Relaxed structures: Fm-3m GdSb(100) on F-43m GaAs(110)

6 cells of GdSb(100) on 5 of GaAs(110), with [01-3] along [1-11]; the film is strained by +1.4% and −4.4% in the plane and +0.6% along its normal. The learned potential PET-MAD placed the film on the substrate, for up to three pairs of terminations. DFT then relaxed up to 6 Å on each side of the interface, with the rest of the substrate held and the rest of the film rigid, and the same atoms of each slab alone.

The interface (60 As, 60 Ga, 24 Gd and 24 Sb atoms), relaxed in r2SCAN+rVV10:
168
Lattice="-7.9899 5.6497 0 -3.9949 -11.2994 0 0 0 48" pbc="T T F"
As -4.003 -10.071 6.874
As -7.998 -4.421 6.874
As -4.003 -4.421 6.874
As -7.998 1.229 6.874
As -4.003 1.229 6.874
Ga -6 -8.879 7.543
Ga -9.995 -3.229 7.543
Ga -6 -3.229 7.543
Ga -2.005 -3.229 7.543
Ga -6 2.421 7.543
Ga -3.996 -11.285 9.028
Ga -7.991 -5.635 9.028
Ga -3.996 -5.635 9.028
Ga -7.991 0.015 9.028
Ga -3.996 0.015 9.028
As -9.99 -7.053 9.128
As -5.995 -7.053 9.128
As -9.99 -1.403 9.128
As -5.995 -1.403 9.128
As -2 -1.403 9.128
As -3.996 -9.912 11.094
Ga -5.992 -8.489 11.125
As -7.991 -4.263 11.094
As -3.996 -4.263 11.094
Ga -9.988 -2.839 11.125
Ga -5.992 -2.839 11.125
Ga -1.998 -2.839 11.125
As -7.991 1.387 11.094
As -3.996 1.387 11.094
Ga -5.993 2.811 11.125
As -5.992 -7.062 13.107
Ga -7.99 -5.65 13.107
Ga -3.995 -5.65 13.107
As -9.987 -1.412 13.107
As -5.992 -1.412 13.107
As -1.998 -1.412 13.107
Ga -7.99 0 13.107
Ga -3.995 0 13.107
Ga 0 0 13.107
As -5.992 4.237 13.107
As -3.995 -9.887 15.104
Ga -5.992 -8.475 15.104
As -7.99 -4.237 15.104
As -3.995 -4.237 15.104
Ga -9.987 -2.825 15.104
Ga -5.992 -2.825 15.104
Ga -1.998 -2.825 15.104
As -7.99 1.412 15.104
As -3.995 1.412 15.104
Ga -5.992 2.825 15.104
As -5.992 -7.062 17.102
Ga -7.99 -5.65 17.102
Ga -3.995 -5.65 17.102
As -9.987 -1.412 17.102
As -5.992 -1.412 17.102
As -1.998 -1.412 17.102
Ga -7.99 0 17.102
Ga -3.995 0 17.102
Ga 0 0 17.102
As -5.992 4.237 17.102
As -3.995 -9.887 19.099
Ga -5.992 -8.475 19.099
As -7.99 -4.237 19.099
As -3.995 -4.237 19.099
Ga -9.987 -2.825 19.099
Ga -5.992 -2.825 19.099
Ga -1.998 -2.825 19.099
As -7.99 1.412 19.099
As -3.995 1.412 19.099
Ga -5.992 2.825 19.099
As -5.992 -7.062 21.097
Ga -7.99 -5.65 21.097
Ga -3.995 -5.65 21.097
As -9.987 -1.412 21.097
As -5.992 -1.412 21.097
As -1.998 -1.412 21.097
Ga -7.99 0 21.097
Ga -3.995 0 21.097
Ga 0 0 21.097
As -5.992 4.237 21.097
As -3.995 -9.887 23.094
Ga -5.992 -8.475 23.094
As -7.99 -4.237 23.094
As -3.995 -4.237 23.094
Ga -9.987 -2.825 23.094
Ga -5.992 -2.825 23.094
Ga -1.998 -2.825 23.094
As -7.99 1.412 23.094
As -3.995 1.412 23.094
Ga -5.992 2.825 23.094
As -9.968 -7.024 25.041
As -6.011 -7.025 25.07
Ga -3.992 -5.657 25.091
Ga -11.978 -5.644 25.082
As -9.988 -1.405 25.07
As -6.003 -1.441 25.1
As -1.981 -1.436 25.127
Ga -3.989 -0.055 25.065
Ga -8.001 -0.021 25.079
Ga -7.993 -5.581 25.156
As -3.965 -9.848 27.03
Ga -5.977 -8.49 27.006
As -3.99 1.427 27
Ga -6.017 2.802 26.951
As -3.982 -4.277 27.127
Ga -5.943 -2.845 27.113
Ga -10.003 -2.736 27.105
As -7.991 1.417 27.055
As -8.019 -4.193 27.244
Ga -2.003 -2.853 27.154
Ga -8.173 -5.955 29.027
As -1.899 -1.245 29.045
Ga -7.897 -0.086 28.962
Ga -3.973 0.112 29.018
As -6.172 3.975 28.991
As -6.079 -7.226 29.054
Ga -4.185 -5.736 29.089
Ga -11.762 -5.407 29.141
As -5.912 -1.469 29.119
As -9.926 -1.401 29.22
Sb -1.43 -2.36 31.449
Sb -5.282 -4.254 31.519
Gd -8.37 -2.973 31.533
Sb -3.437 1.446 31.488
Gd -6.286 2.656 31.645
Sb -9.2 -5.793 31.75
Gd -4.444 -1.389 31.723
Gd -2.401 -5.244 31.815
Sb -7.361 -0.108 31.803
Gd -4.424 -10.761 31.918
Sb -3.451 -8.019 31.943
Gd -6.316 -7.039 31.878
Gd -9.317 -5.962 34.831
Gd -5.367 -4.152 34.787
Sb -8.317 -3.134 34.795
Sb -4.391 -1.32 34.842
Gd -7.365 -0.317 34.847
Gd -3.415 1.507 34.817
Sb -6.376 2.536 34.819
Sb -4.373 -10.735 34.948
Gd -3.343 -7.907 34.911
Sb -6.375 -6.987 34.944
Sb -2.376 -5.05 34.884
Gd -1.397 -2.226 34.854
Sb -3.372 -7.875 37.93
Sb -9.364 -5.992 37.93
Sb -5.37 -4.109 37.93
Sb -1.375 -2.225 37.93
Sb -7.367 -0.342 37.93
Sb -3.372 1.541 37.93
Gd -4.369 -10.702 38.015
Gd -6.367 -6.935 38.015
Gd -2.372 -5.052 38.015
Gd -8.364 -3.169 38.015
Gd -4.369 -1.286 38.015
Gd -6.367 2.481 38.015
Gd -3.376 -7.876 40.924
Gd -9.368 -5.992 40.924
Gd -5.374 -4.109 40.924
Gd -1.379 -2.226 40.924
Gd -7.371 -0.343 40.924
Gd -3.376 1.541 40.924
Sb -4.372 -10.701 41.196
Sb -6.37 -6.935 41.196
Sb -2.375 -5.052 41.196
Sb -8.367 -3.168 41.196
Sb -4.372 -1.285 41.196
Sb -6.37 2.481 41.196

The strained slab of Fm-3m GdSb(100) alone (24 Gd and 24 Sb atoms), relaxed in r2SCAN+rVV10:
48
Lattice="-7.9899 5.6497 0 -3.9949 -11.2994 0 0 0 23.04" pbc="T T F"
Sb -3.364 -7.873 6.719
Sb -9.356 -5.99 6.719
Sb -5.361 -4.106 6.719
Sb -1.366 -2.223 6.719
Sb -7.359 -0.34 6.719
Sb -3.364 1.543 6.719
Gd -4.362 -10.698 6.963
Gd -6.36 -6.931 6.963
Gd -2.365 -5.048 6.963
Gd -8.357 -3.165 6.963
Gd -4.362 -1.282 6.963
Gd -6.36 2.485 6.963
Gd -3.364 -7.873 9.902
Gd -9.356 -5.99 9.902
Gd -5.361 -4.107 9.902
Gd -1.366 -2.223 9.902
Gd -7.359 -0.34 9.902
Gd -3.364 1.543 9.902
Sb -4.362 -10.698 9.996
Sb -6.36 -6.931 9.996
Sb -2.365 -5.048 9.996
Sb -8.357 -3.165 9.996
Sb -4.362 -1.282 9.996
Sb -6.36 2.485 9.996
Sb -3.365 -7.873 13.023
Sb -9.357 -5.99 13.023
Sb -5.362 -4.106 13.023
Sb -1.367 -2.223 13.023
Sb -7.359 -0.34 13.023
Sb -3.365 1.543 13.023
Gd -4.362 -10.7 13.107
Gd -6.359 -6.933 13.107
Gd -2.364 -5.05 13.107
Gd -8.356 -3.167 13.107
Gd -4.362 -1.283 13.107
Gd -6.359 2.483 13.107
Gd -3.368 -7.873 16.017
Gd -9.361 -5.99 16.017
Gd -5.366 -4.107 16.017
Gd -1.371 -2.224 16.017
Gd -7.363 -0.34 16.017
Gd -3.368 1.543 16.017
Sb -4.364 -10.699 16.289
Sb -6.362 -6.933 16.289
Sb -2.367 -5.05 16.289
Sb -8.359 -3.166 16.289
Sb -4.364 -1.283 16.289
Sb -6.362 2.483 16.289
